Relaxed structures from a DFT study of In on Bi's site in free-standing monolayer BiOCl

They can include metastable forms and reference structures, such as a clean host or a free molecule. Learned potentials proposed many of the starting structures, and made any amorphous part.

A slab (Bi49Cl50InO50, charge -2), relaxed in HSE06:
150
Lattice="19.2772 0 0 0 19.2772 0 0 0 21" pbc="T T F"
Cl 7.714 7.716 7.744
Cl 11.56 7.716 7.744
Cl 7.714 11.562 7.745
Cl 11.562 11.56 7.744
Cl 0.001 -0.001 7.85
Cl 3.916 -0.001 7.773
Cl 7.71 0.001 7.785
Cl 11.568 0 7.784
Cl 15.362 -0.001 7.773
Cl -0.001 3.914 7.773
Cl 3.879 3.879 7.798
Cl 7.721 3.853 7.76
Cl 11.553 3.853 7.76
Cl 15.398 3.878 7.797
Cl -0.001 7.71 7.784
Cl 3.849 7.723 7.76
Cl 15.425 7.722 7.76
Cl 0 11.569 7.785
Cl 3.852 11.556 7.76
Cl 15.426 11.555 7.76
Cl 0.001 15.362 7.773
Cl 3.881 15.4 7.798
Cl 7.725 15.425 7.76
Cl 11.555 15.425 7.76
Cl 15.399 15.398 7.798
Bi 5.759 1.932 9.216
Bi 9.64 1.926 9.195
Bi 13.521 1.932 9.216
Bi 1.934 5.759 9.216
Bi 5.782 5.78 9.193
Bi 9.641 5.784 9.183
Bi 13.499 5.78 9.193
Bi 17.348 5.759 9.216
Bi 1.928 9.639 9.195
Bi 5.786 9.639 9.182
Bi 9.64 9.639 9.172
Bi 13.494 9.64 9.182
Bi 17.352 9.64 9.195
Bi 1.931 13.519 9.216
Bi 5.78 13.497 9.193
Bi 9.638 13.495 9.183
Bi 13.498 13.499 9.193
Bi 17.346 13.52 9.216
Bi 5.757 17.346 9.216
Bi 13.52 17.347 9.216
Bi 9.639 17.351 9.195
Bi 1.884 1.884 9.308
Bi 17.396 1.885 9.308
Bi 1.883 17.395 9.307
Bi 17.394 17.396 9.307
O 5.817 3.875 10.445
O 9.639 3.856 10.432
O 13.46 3.875 10.446
O 3.875 5.818 10.445
O 7.723 5.797 10.44
O 11.554 5.797 10.44
O 15.403 5.817 10.445
O 5.796 7.724 10.441
O 9.639 7.719 10.428
O 13.481 7.723 10.44
O 3.856 9.639 10.432
O 7.719 9.639 10.428
O 11.559 9.639 10.427
O 15.422 9.639 10.432
O 5.797 11.554 10.44
O 9.639 11.559 10.428
O 13.481 11.554 10.44
O 3.875 13.46 10.446
O 7.724 13.481 10.441
O 11.554 13.481 10.441
O 15.403 13.46 10.445
O 5.818 15.403 10.446
O 9.639 15.422 10.432
O 13.46 15.403 10.446
O 2.052 0.001 10.466
O 5.768 0.001 10.47
O 9.639 0.001 10.457
O 13.509 0.001 10.47
O 17.225 0.001 10.466
O 7.715 1.923 10.456
O 11.563 1.924 10.456
O 3.885 1.961 10.517
O 15.392 1.961 10.517
O 0.001 2.053 10.466
O 1.961 3.885 10.517
O 17.317 3.885 10.517
O 0 5.769 10.47
O 1.923 7.715 10.455
O 17.355 7.715 10.456
O 0 9.639 10.457
O 1.923 11.563 10.456
O 17.354 11.563 10.456
O 0 13.509 10.47
O 1.961 15.393 10.517
O 17.317 15.393 10.517
O 0 17.225 10.466
O 3.885 17.317 10.517
O 15.392 17.317 10.517
O 7.715 17.355 10.456
O 11.563 17.355 10.456
Bi 3.843 0.001 11.73
Bi 7.714 0 11.711
Bi 11.565 0 11.711
Bi 15.436 0.001 11.731
Bi 0.002 3.844 11.73
Bi 7.71 3.858 11.697
Bi 11.57 3.858 11.697
Bi 0.001 7.714 11.71
Bi 3.86 7.709 11.697
Bi 7.717 7.716 11.692
Bi 11.563 7.716 11.692
Bi 15.42 7.709 11.697
Bi 0 11.564 11.71
Bi 3.858 11.569 11.697
Bi 7.717 11.562 11.692
Bi 11.562 11.563 11.692
Bi 15.42 11.569 11.697
Bi 0.001 15.435 11.73
Bi 7.708 15.42 11.697
Bi 11.569 15.42 11.697
Bi 3.862 3.861 11.764
Bi 15.418 3.861 11.764
Bi 3.86 15.417 11.764
Bi 15.418 15.417 11.764
In 0.001 0.001 12.425
Cl 9.639 1.919 13.131
Cl 5.827 5.829 13.142
Cl 9.638 5.807 13.126
Cl 13.449 5.828 13.142
Cl 1.918 9.64 13.131
Cl 5.805 9.638 13.126
Cl 9.638 9.639 13.127
Cl 13.472 9.638 13.126
Cl 17.359 9.638 13.131
Cl 13.449 13.45 13.142
Cl 5.829 13.451 13.142
Cl 9.64 13.469 13.126
Cl 9.639 17.361 13.131
Cl 5.854 1.975 13.152
Cl 13.423 1.975 13.153
Cl 1.973 5.853 13.152
Cl 17.303 5.854 13.152
Cl 1.975 13.424 13.153
Cl 17.303 13.424 13.152
Cl 5.856 17.304 13.153
Cl 13.423 17.304 13.153
Cl 2.143 2.145 13.256
Cl 17.135 2.142 13.255
Cl 2.143 17.133 13.255
Cl 17.134 17.135 13.255

A slab (Bi49Cl50InO50, charge +2), relaxed in rev-vdW-DF2:
150
Lattice="19.3842 0 0 0 19.3842 0 0 0 21" pbc="T T F"
Cl 15.525 3.842 7.734
Cl 3.877 -0.002 7.798
Cl 15.579 0.036 7.846
Cl 3.834 3.824 7.83
Cl 7.732 3.865 7.821
Cl 11.618 3.851 7.812
Cl 19.325 3.898 7.771
Cl 3.856 7.71 7.838
Cl 7.738 7.735 7.823
Cl 11.617 7.764 7.82
Cl 15.494 7.788 7.8
Cl 19.38 7.751 7.821
Cl 3.883 11.612 7.809
Cl 7.777 11.631 7.817
Cl 19.374 11.626 7.809
Cl 11.661 11.679 7.829
Cl 15.502 11.665 7.816
Cl 3.892 15.485 7.807
Cl 7.786 15.502 7.813
Cl 19.313 15.536 7.768
Cl 15.615 15.623 7.814
Cl 0.045 19.355 7.8
Cl 7.76 19.381 7.819
Cl 11.674 19.37 7.843
Cl 11.713 15.566 7.854
Bi 17.307 2.138 8.995
Bi 17.519 17.291 9.115
Bi 1.983 1.841 9.159
Bi 5.828 1.933 9.176
Bi 9.676 1.947 9.189
Bi 13.515 1.953 9.206
Bi 1.885 5.75 9.218
Bi 5.798 5.804 9.188
Bi 9.671 5.821 9.188
Bi 13.54 5.847 9.205
Bi 17.428 5.897 9.188
Bi 1.94 9.652 9.186
Bi 5.812 9.671 9.189
Bi 9.692 9.692 9.195
Bi 13.559 9.706 9.192
Bi 17.438 9.692 9.192
Bi 1.981 13.521 9.174
Bi 5.843 13.541 9.164
Bi 17.452 13.498 9.177
Bi 9.704 13.572 9.191
Bi 13.574 13.573 9.211
Bi 1.938 17.443 9.176
Bi 5.839 17.411 9.168
Bi 9.715 17.443 9.19
Bi 13.62 17.506 9.243
O 15.538 1.916 10.446
O 19.287 1.977 10.372
O 17.393 3.914 10.428
O 17.462 15.484 10.443
O 3.87 1.906 10.472
O 7.746 1.935 10.476
O 11.61 1.93 10.49
O 1.846 3.779 10.494
O 5.787 3.861 10.486
O 9.685 3.878 10.476
O 13.542 3.871 10.451
O 3.836 5.758 10.488
O 7.738 5.803 10.472
O 11.619 5.822 10.478
O 19.345 5.813 10.498
O 15.485 5.866 10.451
O 1.928 7.727 10.479
O 5.793 7.727 10.478
O 9.682 7.752 10.476
O 13.539 7.769 10.475
O 17.442 7.778 10.486
O 0.005 9.686 10.474
O 3.876 9.668 10.478
O 7.753 9.683 10.475
O 11.624 9.708 10.486
O 15.493 9.702 10.475
O 1.952 11.617 10.465
O 5.825 11.616 10.466
O 9.709 11.646 10.476
O 17.444 11.622 10.482
O 13.571 11.652 10.478
O 0.01 13.545 10.451
O 3.895 13.545 10.453
O 7.771 13.565 10.465
O 11.669 13.612 10.488
O 15.522 13.587 10.495
O 1.953 15.473 10.465
O 5.831 15.484 10.457
O 9.718 15.513 10.489
O 13.658 15.579 10.504
O 0.016 17.388 10.482
O 3.897 17.421 10.467
O 7.76 17.432 10.468
O 11.655 17.464 10.492
O 15.681 17.604 10.527
O 1.969 19.337 10.485
O 5.822 19.367 10.46
O 9.686 19.378 10.481
O 13.564 0.031 10.556
O 18.415 0.831 10.73
Bi 3.863 3.866 11.728
Bi 11.611 3.903 11.749
Bi 0.046 15.417 11.724
Bi 3.916 15.464 11.724
Bi 15.537 15.504 11.743
Bi 3.945 19.345 11.73
Bi 11.565 0.01 11.786
Bi 7.74 3.872 11.769
Bi 15.513 3.891 11.777
Bi 19.28 3.889 11.816
Bi 3.863 7.738 11.762
Bi 7.744 7.743 11.759
Bi -0.001 7.757 11.773
Bi 11.612 7.768 11.774
Bi 15.48 7.764 11.76
Bi 0.019 11.599 11.763
Bi 3.891 11.605 11.755
Bi 7.756 11.625 11.753
Bi 11.632 11.632 11.769
Bi 15.507 11.628 11.779
Bi 7.763 15.499 11.757
Bi 11.629 15.518 11.765
Bi 7.751 19.371 11.759
Bi 15.377 0.095 11.886
In 0.336 19.016 11.951
Cl 5.798 1.917 13.135
Cl 9.676 1.932 13.143
Cl 1.874 5.747 13.142
Cl 5.773 5.77 13.125
Cl 9.678 5.81 13.131
Cl 13.545 5.834 13.132
Cl 17.413 5.835 13.125
Cl 1.941 9.683 13.136
Cl 5.806 9.674 13.125
Cl 9.692 9.705 13.131
Cl 13.556 9.719 13.139
Cl 17.448 9.712 13.135
Cl 1.943 13.552 13.128
Cl 5.823 13.561 13.122
Cl 9.728 13.6 13.129
Cl 13.636 13.641 13.133
Cl 17.453 13.585 13.132
Cl 5.826 17.428 13.132
Cl 9.705 17.441 13.149
Cl 17.779 17.913 13.144
Cl 1.453 1.558 13.165
Cl 13.596 1.912 13.168
Cl 1.932 17.417 13.209
Cl 13.715 17.577 13.189
Cl 17.242 2.24 13.266

A slab (Bi49Cl50InO50), relaxed in rev-vdW-DF2:
150
Lattice="19.3842 0 0 0 19.3842 0 0 0 21" pbc="T T F"
Cl 0.001 -0.001 7.8
Cl 11.63 0.009 7.845
Cl 15.476 0.007 7.817
Cl 3.903 3.902 7.823
Cl 7.775 3.883 7.836
Cl 19.377 3.906 7.817
Cl 11.641 7.744 7.848
Cl 3.88 7.775 7.836
Cl 7.764 7.764 7.843
Cl 19.376 7.752 7.844
Cl 0.008 11.631 7.844
Cl 7.743 11.64 7.847
Cl 11.619 11.619 7.843
Cl 15.502 11.608 7.835
Cl 0.007 15.475 7.817
Cl 11.608 15.502 7.836
Cl 15.481 15.48 7.823
Cl 3.908 19.375 7.816
Cl 7.755 19.376 7.844
Cl 11.65 3.875 7.857
Cl 15.509 3.875 7.852
Cl 15.51 7.734 7.857
Cl 3.875 11.65 7.857
Cl 3.877 15.508 7.851
Cl 7.734 15.508 7.857
Bi 1.934 1.937 9.195
Bi 5.825 1.947 9.223
Bi 9.7 1.934 9.244
Bi 13.584 1.919 9.246
Bi 17.45 1.935 9.225
Bi 1.948 5.827 9.223
Bi 5.821 5.82 9.227
Bi 9.697 5.812 9.242
Bi 13.569 5.816 9.24
Bi 17.466 5.802 9.246
Bi 1.935 9.701 9.244
Bi 5.813 9.697 9.242
Bi 9.693 9.692 9.242
Bi 13.572 9.688 9.241
Bi 17.449 9.686 9.244
Bi 1.919 13.586 9.245
Bi 5.816 13.569 9.24
Bi 9.688 13.572 9.241
Bi 13.566 13.564 9.227
Bi 17.439 13.561 9.222
Bi 9.685 17.45 9.244
Bi 13.56 17.437 9.223
Bi 1.935 17.454 9.224
Bi 5.8 17.465 9.246
Bi 17.45 17.452 9.195
O 1.937 0.025 10.467
O 5.806 0.012 10.518
O 9.692 0 10.525
O 0.025 1.934 10.469
O 3.883 1.95 10.49
O 7.756 1.938 10.516
O 11.64 1.936 10.525
O 15.533 1.928 10.532
O 1.95 3.883 10.49
O 5.833 3.883 10.498
O 9.698 3.874 10.523
O 13.588 3.872 10.536
O 17.457 3.851 10.531
O 0.012 5.806 10.518
O 3.883 5.833 10.498
O 7.761 5.821 10.517
O 11.637 5.808 10.526
O 15.512 5.796 10.536
O 13.577 7.747 10.526
O 17.449 7.745 10.525
O 1.937 7.757 10.515
O 5.821 7.761 10.517
O 9.697 7.754 10.522
O 0 9.693 10.525
O 3.874 9.698 10.523
O 7.753 9.698 10.522
O 11.631 9.687 10.522
O 15.51 9.686 10.523
O 1.936 11.641 10.524
O 5.807 11.637 10.526
O 9.687 11.63 10.522
O 13.564 11.623 10.517
O 17.447 11.628 10.515
O 3.872 13.589 10.536
O 7.747 13.577 10.526
O 11.624 13.563 10.517
O 15.501 13.552 10.498
O 19.372 13.579 10.518
O 1.927 15.534 10.531
O 5.796 15.512 10.536
O 9.686 15.51 10.523
O 13.552 15.501 10.498
O 17.436 15.502 10.489
O 7.745 17.448 10.525
O 11.628 17.447 10.516
O 15.501 17.434 10.49
O 3.851 17.456 10.53
O 19.359 17.452 10.469
O 13.579 19.372 10.518
O 17.447 19.36 10.469
In 0.001 0.001 11.588
Bi 3.836 0.047 11.776
Bi 7.741 0.004 11.802
Bi 0.045 3.838 11.776
Bi 3.877 3.878 11.79
Bi 7.75 3.878 11.793
Bi 11.627 3.869 11.811
Bi 15.491 3.894 11.778
Bi 0.005 7.744 11.801
Bi 3.88 7.75 11.793
Bi 7.755 7.754 11.8
Bi 11.633 7.752 11.802
Bi 15.516 7.759 11.811
Bi 3.868 11.628 11.811
Bi 7.752 11.633 11.802
Bi 11.631 11.631 11.799
Bi 15.506 11.636 11.793
Bi 19.38 11.644 11.802
Bi 3.894 15.492 11.777
Bi 7.759 15.516 11.811
Bi 11.636 15.505 11.793
Bi 15.509 15.509 11.791
Bi 19.34 15.549 11.774
Bi 15.548 19.341 11.776
Bi 11.642 19.379 11.802
Cl 2.029 2.027 13.147
Cl 17.351 17.351 13.149
Cl 17.934 1.448 13.186
Cl 9.697 1.94 13.196
Cl 13.588 1.923 13.2
Cl 5.814 1.952 13.182
Cl 1.952 5.812 13.182
Cl 5.822 5.823 13.19
Cl 9.701 5.811 13.197
Cl 13.59 5.793 13.2
Cl 17.46 5.795 13.2
Cl 1.94 9.698 13.195
Cl 5.811 9.701 13.197
Cl 9.691 9.692 13.197
Cl 13.573 9.682 13.197
Cl 17.444 9.685 13.195
Cl 1.922 13.586 13.2
Cl 5.793 13.59 13.2
Cl 9.682 13.572 13.197
Cl 13.56 13.56 13.19
Cl 17.429 13.569 13.182
Cl 9.686 17.444 13.195
Cl 13.568 17.429 13.182
Cl 5.798 17.46 13.2
Cl 1.448 17.936 13.186

A slab (Bi49Cl50InO50, charge -1, net moment 1 μB), relaxed in rev-vdW-DF2:
150
Lattice="19.3842 0 0 0 19.3842 0 0 0 21" pbc="T T F"
Cl 0 0 7.813
Cl 3.906 0 7.804
Cl 7.759 0 7.819
Cl 11.626 0 7.819
Cl 15.478 0 7.804
Cl 0 3.907 7.804
Cl 3.893 3.892 7.818
Cl 7.76 3.878 7.815
Cl 11.624 3.878 7.815
Cl 15.492 3.892 7.818
Cl 0 7.76 7.819
Cl 3.879 7.761 7.815
Cl 7.757 7.758 7.811
Cl 11.627 7.758 7.811
Cl 15.506 7.76 7.815
Cl 0 11.625 7.819
Cl 3.879 11.625 7.815
Cl 7.757 11.628 7.811
Cl 11.628 11.628 7.811
Cl 15.506 11.625 7.815
Cl 0 15.478 7.804
Cl 3.893 15.492 7.818
Cl 7.76 15.506 7.815
Cl 11.624 15.506 7.815
Cl 15.492 15.492 7.818
Bi 1.924 1.924 9.242
Bi 5.806 1.936 9.231
Bi 9.692 1.936 9.229
Bi 13.578 1.936 9.232
Bi 17.46 1.924 9.242
Bi 1.935 5.806 9.231
Bi 5.81 5.81 9.226
Bi 9.692 5.814 9.223
Bi 13.574 5.81 9.227
Bi 17.448 5.806 9.232
Bi 1.935 9.692 9.229
Bi 5.814 9.692 9.223
Bi 9.692 9.692 9.22
Bi 13.571 9.692 9.224
Bi 17.45 9.692 9.229
Bi 1.936 13.578 9.232
Bi 5.81 13.574 9.227
Bi 9.692 13.571 9.224
Bi 13.574 13.574 9.227
Bi 17.449 13.578 9.232
Bi 5.806 17.449 9.232
Bi 9.692 17.449 9.229
Bi 13.578 17.449 9.232
Bi 1.924 17.46 9.242
Bi 17.46 17.46 9.243
O 1.968 0 10.486
O 5.807 0 10.509
O 9.692 0 10.509
O 13.577 0 10.509
O 17.416 0 10.487
O 3.881 1.949 10.512
O 7.754 1.936 10.507
O 11.63 1.936 10.507
O 15.503 1.949 10.513
O 0 1.967 10.486
O 1.949 3.882 10.512
O 5.824 3.881 10.503
O 9.692 3.877 10.502
O 13.56 3.881 10.503
O 17.436 3.881 10.513
O 0 5.808 10.509
O 3.88 5.824 10.503
O 7.757 5.819 10.503
O 11.627 5.819 10.504
O 15.504 5.824 10.503
O 1.936 7.754 10.507
O 5.819 7.757 10.503
O 9.692 7.756 10.5
O 13.566 7.757 10.504
O 17.448 7.754 10.507
O 0 9.692 10.509
O 3.877 9.692 10.502
O 7.756 9.692 10.5
O 11.629 9.692 10.5
O 15.508 9.692 10.502
O 1.936 11.63 10.507
O 5.819 11.628 10.504
O 9.692 11.629 10.5
O 13.566 11.628 10.504
O 17.448 11.63 10.507
O 0 13.576 10.509
O 3.88 13.56 10.503
O 7.757 13.566 10.504
O 11.627 13.566 10.504
O 15.504 13.56 10.503
O 1.949 15.503 10.513
O 5.824 15.504 10.503
O 9.692 15.508 10.502
O 13.56 15.504 10.503
O 17.436 15.503 10.513
O 0 17.416 10.486
O 3.881 17.436 10.513
O 7.754 17.448 10.507
O 11.631 17.448 10.507
O 15.503 17.436 10.513
In 0.001 0 11.758
Bi 3.834 0 11.785
Bi 7.744 0.001 11.786
Bi 11.64 0.001 11.786
Bi 15.55 0 11.786
Bi 0 3.834 11.785
Bi 3.869 3.869 11.8
Bi 7.75 3.876 11.782
Bi 11.634 3.876 11.783
Bi 15.515 3.869 11.801
Bi 0 7.744 11.786
Bi 3.876 7.75 11.782
Bi 7.754 7.754 11.781
Bi 11.63 7.754 11.781
Bi 15.508 7.75 11.783
Bi 0 11.639 11.786
Bi 3.876 11.634 11.783
Bi 7.754 11.631 11.781
Bi 11.631 11.631 11.781
Bi 15.509 11.634 11.783
Bi 0 15.549 11.786
Bi 3.869 15.515 11.801
Bi 7.75 15.508 11.783
Bi 11.634 15.509 11.783
Bi 15.515 15.515 11.801
Cl 9.692 1.939 13.193
Cl 2.002 2.002 13.19
Cl 5.834 1.954 13.194
Cl 13.551 1.954 13.194
Cl 17.381 2.003 13.191
Cl 1.955 5.835 13.194
Cl 5.83 5.83 13.195
Cl 9.692 5.822 13.193
Cl 13.554 5.83 13.196
Cl 17.431 5.834 13.194
Cl 1.94 9.693 13.193
Cl 5.823 9.693 13.193
Cl 9.693 9.693 13.193
Cl 13.562 9.693 13.193
Cl 17.444 9.692 13.193
Cl 1.954 13.55 13.194
Cl 5.831 13.554 13.196
Cl 9.693 13.563 13.193
Cl 13.555 13.555 13.196
Cl 17.431 13.55 13.194
Cl 2.002 17.382 13.191
Cl 5.833 17.43 13.194
Cl 9.693 17.445 13.193
Cl 13.551 17.43 13.194
Cl 17.382 17.381 13.191

A slab (Bi49Cl50InO50, charge -2), relaxed in rev-vdW-DF2:
150
Lattice="19.3842 0 0 0 19.3842 0 0 0 21" pbc="T T F"
Cl 7.761 3.872 7.747
Cl 11.624 3.872 7.747
Cl 3.872 7.761 7.747
Cl 7.758 7.758 7.729
Cl 11.627 7.758 7.729
Cl 15.512 7.761 7.747
Cl 3.872 11.623 7.747
Cl 7.758 11.626 7.729
Cl 11.627 11.626 7.729
Cl 15.513 11.623 7.747
Cl 7.761 15.512 7.747
Cl 11.624 15.512 7.747
Cl 0 0.001 7.822
Cl 3.927 0 7.764
Cl 7.756 0 7.769
Cl 11.629 0 7.769
Cl 15.457 0 7.764
Cl 0 3.928 7.764
Cl 3.898 3.899 7.782
Cl 15.487 3.899 7.782
Cl 0 7.756 7.769
Cl 0 11.629 7.769
Cl 0 15.457 7.764
Cl 3.898 15.486 7.781
Cl 15.487 15.486 7.782
Bi 5.79 1.94 9.2
Bi 9.692 1.933 9.178
Bi 13.593 1.94 9.2
Bi 1.94 5.79 9.2
Bi 5.811 5.81 9.173
Bi 9.692 5.816 9.163
Bi 13.573 5.811 9.173
Bi 17.443 5.79 9.2
Bi 1.933 9.692 9.178
Bi 5.816 9.692 9.163
Bi 9.692 9.692 9.152
Bi 13.568 9.692 9.163
Bi 17.452 9.692 9.178
Bi 1.941 13.594 9.2
Bi 5.811 13.574 9.173
Bi 9.692 13.569 9.163
Bi 13.573 13.574 9.173
Bi 17.444 13.594 9.2
Bi 5.791 17.444 9.2
Bi 13.594 17.444 9.2
Bi 9.692 17.452 9.178
Bi 1.897 1.897 9.287
Bi 17.487 1.897 9.288
Bi 1.897 17.487 9.287
Bi 17.487 17.487 9.288
O 5.845 3.894 10.45
O 9.692 3.878 10.439
O 3.894 5.845 10.45
O 7.765 5.828 10.444
O 11.619 5.828 10.444
O 5.828 7.765 10.444
O 9.692 7.761 10.43
O 13.557 7.765 10.444
O 3.878 9.692 10.439
O 7.761 9.692 10.43
O 11.624 9.692 10.43
O 15.507 9.692 10.439
O 5.828 11.619 10.444
O 9.692 11.624 10.43
O 13.557 11.619 10.444
O 7.765 13.557 10.444
O 11.619 13.557 10.444
O 9.692 15.507 10.439
O 2.039 0 10.482
O 5.801 0 10.479
O 9.692 0 10.461
O 13.583 0 10.48
O 17.345 0 10.483
O 7.756 1.934 10.461
O 11.628 1.934 10.461
O 0 2.039 10.483
O 3.903 1.969 10.519
O 15.482 1.969 10.52
O 1.969 3.902 10.52
O 13.539 3.894 10.45
O 17.415 3.903 10.52
O 0 5.801 10.479
O 15.49 5.845 10.45
O 1.934 7.756 10.461
O 17.451 7.756 10.461
O 0 9.692 10.461
O 1.934 11.628 10.461
O 17.451 11.628 10.461
O 3.894 13.539 10.45
O 15.49 13.539 10.45
O 0 13.584 10.479
O 1.969 15.482 10.52
O 5.845 15.49 10.45
O 13.539 15.49 10.45
O 17.415 15.482 10.52
O 0 17.345 10.482
O 3.903 17.415 10.52
O 15.482 17.415 10.52
O 7.756 17.451 10.46
O 11.628 17.451 10.461
Bi 7.749 0 11.741
Bi 11.634 0 11.741
Bi 7.754 3.879 11.725
Bi 11.629 3.879 11.725
Bi 0 7.749 11.741
Bi 3.879 7.754 11.725
Bi 7.757 7.757 11.718
Bi 11.626 7.758 11.718
Bi 15.505 7.755 11.725
Bi 0 11.635 11.741
Bi 3.879 11.63 11.725
Bi 7.758 11.627 11.718
Bi 11.626 11.627 11.718
Bi 15.505 11.63 11.726
Bi 7.755 15.505 11.725
Bi 11.63 15.506 11.726
Bi 3.852 -0.001 11.765
Bi 15.532 0 11.765
Bi 0 3.852 11.765
Bi 3.885 3.885 11.789
Bi 15.498 3.885 11.789
Bi 0 15.532 11.765
Bi 3.886 15.499 11.789
Bi 15.499 15.499 11.789
In 0 0.001 12.328
Cl 9.693 9.693 13.148
Cl 9.693 1.94 13.156
Cl 5.886 1.978 13.176
Cl 13.499 1.979 13.176
Cl 9.692 5.836 13.15
Cl 1.978 5.886 13.176
Cl 5.863 5.863 13.165
Cl 13.522 5.863 13.166
Cl 17.407 5.886 13.176
Cl 1.939 9.692 13.156
Cl 5.836 9.692 13.15
Cl 13.549 9.692 13.15
Cl 17.445 9.692 13.156
Cl 1.978 13.499 13.176
Cl 5.863 13.522 13.166
Cl 9.692 13.549 13.15
Cl 13.522 13.522 13.166
Cl 17.406 13.499 13.176
Cl 5.886 17.407 13.176
Cl 9.693 17.444 13.156
Cl 13.499 17.406 13.176
Cl 2.154 2.152 13.271
Cl 17.231 2.153 13.271
Cl 2.154 17.233 13.271
Cl 17.231 17.232 13.271
